Relaxed crystal structures

Ba2NdMoO6 (P-1), relaxed in r2SCAN+U:
{"group": "P-1", "cell": {"a": 6.036, "b": 5.992, "c": 6.082, "alpha": 59.96, "beta": 59.89, "gamma": 88.83}, "sites": [["Ba", "2i", 0.2583, 0.7543, 0.4938], ["Nd", "1a", 0, 0, 0], ["Mo", "1e", 0.5, 0.5, 0], ["O", "2i", 0.2186, 0.6648, 0.0402], ["O", "2i", 0.2963, 0.2497, 0.4645], ["O", "2i", 0.3062, 0.2264, 0.0038]]}

LiMoO2 (P-1), no spin, relaxed in r2SCAN+U:
{"group": "P-1", "cell": {"a": 5.666, "b": 5.76, "c": 5.486, "alpha": 74.34, "beta": 74.66, "gamma": 60.04}, "sites": [["Li", "1b", 0, 0, 0.5], ["Li", "1f", 0.5, 0, 0.5], ["Li", "1g", 0, 0.5, 0.5], ["Li", "1h", 0.5, 0.5, 0.5], ["Mo", "2i", 0.2465, 0.2905, 0.0061], ["Mo", "2i", 0.7156, 0.2771, 0.001], ["O", "2i", 0.3676, 0.3791, 0.2855], ["O", "2i", 0.8739, 0.3567, 0.2642], ["O", "2i", 0.3757, 0.8869, 0.2376], ["O", "2i", 0.8794, 0.8746, 0.2107]]}

LiAlMo4O8 (F-43m), relaxed in r2SCAN+U:
{"group": "F-43m", "cell": {"a": 8.417}, "sites": [["Li", "4a", 0, 0, 0], ["Al", "4d", 0.75, 0.75, 0.75], ["Mo", "16e", 0.3878, 0.3878, 0.3878], ["O", "16e", 0.1366, 0.1366, 0.1366], ["O", "16e", 0.6337, 0.6337, 0.6337]]}

Li2AlMoO4 (P-1), no spin, relaxed in r2SCAN+U:
{"group": "P-1", "cell": {"a": 5.63, "b": 5.68, "c": 10.476, "alpha": 74.37, "beta": 74.25, "gamma": 60.05}, "sites": [["Li", "2i", 0.9993, 0.9955, 0.2586], ["Li", "2i", 0.4958, 0.9958, 0.2606], ["Li", "2i", 0.9912, 0.4981, 0.2645], ["Li", "2i", 0.4959, 0.4952, 0.2679], ["Al", "2i", 0.2503, 0.2493, 0.4993], ["Al", "2i", 0.7512, 0.2484, 0.4999], ["Mo", "2i", 0.2463, 0.2889, 0.0036], ["Mo", "2i", 0.7157, 0.2769, 0.0007], ["O", "2i", 0.3649, 0.3803, 0.1497], ["O", "2i", 0.8692, 0.3592, 0.1392], ["O", "2i", 0.3739, 0.8845, 0.1267], ["O", "2i", 0.8774, 0.8739, 0.113], ["O", "2i", 0.3824, 0.3825, 0.6018], ["O", "2i", 0.8835, 0.3815, 0.6013], ["O", "2i", 0.3819, 0.8839, 0.6013], ["O", "2i", 0.8824, 0.8833, 0.6018]]}
